Relaxed crystal structures

RhOs3Te8 (R-3), relaxed in r2SCAN:
{"group": "R-3", "cell": {"a": 9.139, "c": 11.143}, "sites": [["Rh", "3a", 0, 0, 0], ["Os", "9e", 0.5, 0, 0], ["Te", "6c", 0, 0, 0.3708], ["Te", "18f", 0.2558, 0.0059, 0.8757]]}

GeOs4Te7 (R3), relaxed in r2SCAN:
{"group": "R3", "cell": {"a": 9.002, "c": 11.209}, "sites": [["Os", "3a", 0, 0, 0], ["Os", "9b", 0.4965, -0.0059, 0.002], ["Ge", "3a", 0, 0, 0.3679], ["Te", "3a", 0, 0, 0.6195], ["Te", "9b", 0.2509, 0.0026, 0.8753], ["Te", "9b", 0.7475, 0.9929, 0.1259]]}

GeIr4Te7 (R3), relaxed in r2SCAN:
{"group": "R3", "cell": {"a": 9.071, "c": 11.154}, "sites": [["Ir", "3a", 0, 0, 0], ["Ir", "9b", 0.4959, -0.0102, 0.0026], ["Ge", "3a", 0, 0, 0.3734], ["Te", "3a", 0, 0, 0.6203], ["Te", "9b", 0.258, 0.0089, 0.8769], ["Te", "9b", 0.7448, 0.99, 0.1252]]}

Ir4SiTe7 (R3), relaxed in r2SCAN:
{"group": "R3", "cell": {"a": 9.024, "c": 11.171}, "sites": [["Ir", "3a", 0, 0, 0], ["Ir", "9b", 0.4916, -0.0192, 0.0049], ["Si", "3a", 0, 0, 0.3768], ["Te", "3a", 0, 0, 0.6202], ["Te", "9b", 0.2592, 0.0094, 0.8777], ["Te", "9b", 0.7461, 0.9899, 0.1266]]}

Ir2SnTe (P-6m2), relaxed in r2SCAN:
{"group": "P-6m2", "cell": {"a": 4.048, "c": 5.566}, "sites": [["Ir", "2g", 0, 0, 0.2508], ["Sn", "1c", "1/3", "2/3", 0], ["Te", "1f", "2/3", "1/3", 0.5]]}

IrTe (P63/mmc), relaxed in r2SCAN:
{"group": "P6_3/mmc", "cell": {"a": 4.07, "c": 5.651}, "sites": [["Ir", "2a", 0, 0, 0], ["Te", "2c", "1/3", "2/3", 0.25]]}

NiCo3Ge6Te6 (R-3), relaxed in r2SCAN:
{"group": "R-3", "cell": {"a": 12.397, "c": 15.13}, "sites": [["Ni", "6c", 0, 0, 0.2428], ["Co", "18f", 0.6645, 0.8338, 0.0861], ["Ge", "18f", 0.8314, -0.005, 0.1605], ["Ge", "18f", 0.9494, 0.2171, 0.551], ["Te", "18f", 0.935, 0.2139, 0.0652], ["Te", "18f", 0.8376, 0.0185, 0.6658]]}

NiCo3Sn6Te6 (P1), relaxed in r2SCAN:
{"group": "P1", "cell": {"a": 9.173, "b": 9.171, "c": 9.175, "alpha": 90.27, "beta": 90.14, "gamma": 90.15}, "sites": [["Ni", "1a", 0.2514, 0.2514, 0.2514], ["Ni", "1a", 0.7457, 0.2464, 0.2485], ["Co", "1a", 0.7484, 0.7489, 0.7478], ["Co", "1a", 0.2489, 0.7457, 0.245], ["Co", "1a", 0.245, 0.2488, 0.745], ["Co", "1a", 0.2551, 0.7556, 0.7517], ["Co", "1a", 0.7516, 0.2553, 0.7549], ["Co", "1a", 0.7554, 0.7528, 0.2545], ["Sn", "1a", 0.9976, 0.3267, 0.1642], ["Sn", "1a", 0.1662, 0.9952, 0.3237], ["Sn", "1a", 0.3209, 0.1649, 0.9945], ["Sn", "1a", 0.003, 0.6817, 0.8333], ["Sn", "1a", 0.8345, 0.0035, 0.6814], ["Sn", "1a", 0.6802, 0.8352, 0.0024], ["Sn", "1a", 0.5013, 0.8189, 0.3347], ["Sn", "1a", 0.3344, 0.5015, 0.8178], ["Sn", "1a", 0.8219, 0.3364, 0.5032], ["Sn", "1a", 0.4992, 0.1791, 0.6657], ["Sn", "1a", 0.6652, 0.5027, 0.1762], ["Sn", "1a", 0.1801, 0.6668, 0.4991], ["Te", "1a", 0.0011, 0.3414, 0.8435], ["Te", "1a", 0.8456, 0.0006, 0.3415], ["Te", "1a", 0.3403, 0.8451, 0.0011], ["Te", "1a", 0.9996, 0.6645, 0.1532], ["Te", "1a", 0.1543, 0.9997, 0.6622], ["Te", "1a", 0.6602, 0.1551, 0.9964], ["Te", "1a", 0.504, 0.8403, 0.6548], ["Te", "1a", 0.6545, 0.5046, 0.8382], ["Te", "1a", 0.8407, 0.6568, 0.503], ["Te", "1a", 0.4956, 0.1561, 0.3461], ["Te", "1a", 0.3453, 0.4984, 0.1568], ["Te", "1a", 0.1584, 0.3467, 0.4981]]}

NiCo3Sn6Te6 (R-3), relaxed in r2SCAN:
{"group": "R-3", "cell": {"a": 13.011, "c": 7.97}, "sites": [["Ni", "3b", 0, 0, 0.5], ["Co", "9d", 0.5, 0, 0.5], ["Sn", "18f", 0.0518, 0.7838, 0.1036], ["Te", "18f", 0.1714, 0.9943, 0.3253]]}
